Relaxed surfaces of K4MnCl6 (R-3c)

Miller indices refer to the conventional cell with roughly a = 12.0 Å, c = 14.8 Å. A slab's termination, or an adsorbate's site, needn't be the most stable one. Unless it was free, the lattice is the bulk crystal's, which may come from another functional.

A (11-20) slab (24 Cl, 16 K and 4 Mn atoms), relaxed in r2SCAN:
44
Lattice="8.5132 0 0 0.1293 12.0844 0 0 0 26.0558" pbc="T T F"
Cl 0.616 1.339 7.982
Cl 3.704 4.702 7.982
K 1.234 6.838 8.053
K 3.216 11.288 8.054
K 6.417 3.021 8.705
Cl 3.849 8.246 8.735
Cl 0.601 9.88 8.735
Cl 6.895 6.05 9.209
Cl 6.068 12.076 9.21
Mn 4.398 6.047 9.949
K 6.482 9.063 9.878
Mn 8.565 12.079 9.949
K 2.16 3.021 10.032
Cl 2.382 0.068 10.877
Cl 1.939 5.974 10.876
Cl 8.011 2.14 11.324
Cl 4.823 3.901 11.323
K 2.225 9.063 11.612
Cl 5.016 7.431 12.012
Cl 7.948 10.695 12.012
K 5.278 0.73 12.292
K 7.556 5.313 12.292
K 1.022 0.73 13.764
K 3.3 5.312 13.764
Cl 0.76 7.432 14.044
Cl 3.692 10.695 14.044
K 6.482 9.063 14.444
Cl 3.755 2.141 14.732
Cl 0.567 3.902 14.732
Cl 6.639 0.069 15.18
Cl 6.196 5.974 15.179
K 6.418 3.021 16.024
Mn 0.142 6.048 16.107
Mn 4.309 12.08 16.107
K 2.226 9.064 16.178
Cl 2.639 6.05 16.846
Cl 1.812 12.077 16.846
Cl 8.106 8.247 17.321
Cl 4.858 9.881 17.321
K 2.161 3.021 17.35
K 5.491 6.838 18.002
K 7.473 11.289 18.002
Cl 4.874 1.34 18.074
Cl 7.962 4.703 18.073

A (10-11) slab (24 Cl, 16 K and 4 Mn atoms), relaxed in r2SCAN with the first 22 atoms held:
44
Lattice="8.5132 0 0 -0.0647 8.5129 0 0 0 32.4854" pbc="T T F"
Cl 6.007 0.653 12.036
Mn 8.449 0.064 12.529
Cl 2.312 7.988 13.022
Cl 0.405 2.509 13.122
K 5.2 6.457 13.594
Cl 3.657 3.742 14.345
K 6.288 2.208 14.657
K 0.944 5.402 14.657
Cl 7.776 8.103 14.969
K 2.031 1.153 15.72
Cl 6.569 4.841 16.193
Cl 3.52 6.789 16.293
Mn 4.127 4.353 16.785
Cl 4.735 1.916 17.278
Cl 1.686 3.864 17.378
K 6.223 7.552 17.851
Cl 0.478 0.603 18.601
K 7.311 3.304 18.914
K 1.967 6.497 18.914
Cl 4.597 4.964 19.226
K 3.054 2.249 19.977
Cl 7.849 6.196 20.449
Cl 4.274 6.182 7.546
Cl 5.091 2.102 8.619
Mn 4.001 4.161 8.628
Cl 1.699 3.874 9.074
K 6.29 7.7 9.327
Cl 0.499 0.594 10.124
K 2.151 6.671 10.162
K 7.443 3.261 10.464
Cl 4.714 4.943 10.85
K 3.094 2.183 11.497
Cl 7.976 6.156 11.864
Cl 5.901 0.721 20.576
Mn 8.33 0.13 21.057
Cl 0.282 2.572 21.511
Cl 2.262 8.043 21.678
K 5.114 6.486 21.981
Cl 3.629 3.828 22.867
K 0.913 5.442 23.091
K 6.241 2.339 23.374
Cl 7.653 8.112 23.438
K 1.63 1.658 24.109
Cl 8.217 3.663 25.132

A (02-21) slab (36 Cl, 24 K and 6 Mn atoms), relaxed in r2SCAN with the first 34 atoms held:
66
Lattice="11.9936 0 0 -5.9968 10.4923 0 0 0 31.6142" pbc="T T F"
Cl 4.695 4.336 12.261
Mn 0 0 12.681
K 3.747 1.312 12.68
K 2.25 9.18 12.682
Cl 1.302 6.157 13.102
Cl 9.927 1.293 13.462
Cl -0.765 9.049 13.785
K 0 3.506 13.907
K 7.495 3.506 13.907
Cl 5.232 8.456 14.029
Cl -2.066 5.72 14.352
Cl 1.302 0.856 14.712
K 3.747 5.7 15.134
Mn 0 7.012 15.133
K -3.747 8.324 15.131
Cl 4.695 2.677 15.553
Cl 2.066 8.305 15.913
Cl 6.762 5.569 16.236
K 5.997 0.026 16.358
K 10.496 0.026 16.358
Cl 0.765 4.976 16.48
Cl 8.063 2.24 16.804
Cl -1.302 7.868 17.163
K 2.25 2.22 17.585
Mn 5.997 3.532 17.584
K -2.25 4.844 17.583
Cl -4.695 9.689 18.005
Cl 3.931 4.825 18.364
Cl -0.765 2.089 18.687
K 1.498 7.039 18.809
K 5.997 7.039 18.809
Cl 5.232 1.496 18.932
Cl 3.931 9.252 19.255
Cl 7.298 4.388 19.614
K 8.055 5.547 7.933
Cl 7.422 2.515 8.24
Cl -2.594 8.193 8.483
K -0.102 10.217 8.791
Cl 5.207 5.387 8.882
K -4.401 10.482 9.234
Cl 3.903 2.052 9.464
Cl 1.188 7.795 9.952
Mn 5.941 3.361 10.12
K 2.397 4.97 10.288
K 9.545 2.017 10.455
Cl 4.809 9.714 10.605
Cl 8.188 4.773 10.953
Cl 0.681 2.169 11.273
K 6.003 6.977 11.384
K -1.491 7.155 11.389
Cl 6.704 1.406 11.554
Cl -3.924 9.227 11.978
K 8.324 1.381 19.877
Mn 0.026 0.149 20.114
K -2.354 9.268 20.109
Cl -1.084 6.201 20.429
Cl 2.051 1.532 20.812
K 4.418 3.541 21.072
Cl 6.765 8.628 21.367
Cl 0.692 9.215 21.611
Cl 2.414 5.899 21.696
K -0.048 3.581 21.877
Cl 10.522 0.976 22.009
Mn 0.282 6.982 22.229
K 3.832 8.601 22.351
Cl -0.384 5.891 24.098

A (01-12) slab (24 Cl, 16 K and 4 Mn atoms), relaxed in r2SCAN with the first 20 atoms held:
44
Lattice="8.5132 0 0 0 11.9936 0 0 0 28.4149" pbc="T T F"
Cl 0.34 1.302 12.086
Cl 4.597 4.695 12.086
K 6.223 0 12.954
K 1.967 5.997 12.954
K 6.223 7.495 12.954
K 1.967 10.496 12.954
Cl 3.593 1.302 13.822
Cl 7.849 4.695 13.822
Cl 0.414 8.063 14.593
Cl 4.67 9.927 14.593
K 0.879 2.25 15.221
K 5.136 3.747 15.221
Cl 6.504 0.765 15.904
Cl 2.247 5.232 15.904
Mn 4.063 0 15.975
Mn 8.319 5.997 15.975
Cl 5.878 6.762 16.046
Cl 1.621 11.229 16.046
K 2.989 8.246 16.73
K 7.246 9.744 16.73
Cl 3.519 7.359 7.956
Cl 7.775 10.631 7.956
K 0.708 8.091 9.005
K 4.964 9.899 9.004
Cl 6.449 6.592 9.839
Cl 2.193 11.399 9.839
Cl 6.08 0.968 10.031
Cl 1.823 5.029 10.031
Mn 4.021 6.279 10.012
Mn 8.277 11.712 10.012
K 3.141 2.196 10.806
K 7.398 3.801 10.806
Cl 3.475 8.186 11.451
Cl 7.732 9.805 11.452
Cl 3.396 1.971 17.33
Cl 7.653 4.026 17.33
Cl 0.363 7.389 18.148
Cl 4.62 10.601 18.148
K 6.022 1.889 19.035
K 1.766 4.107 19.035
K 6.289 6.152 19.134
K 2.033 11.838 19.135
Cl 0.215 1.766 20.248
Cl 4.472 4.23 20.248
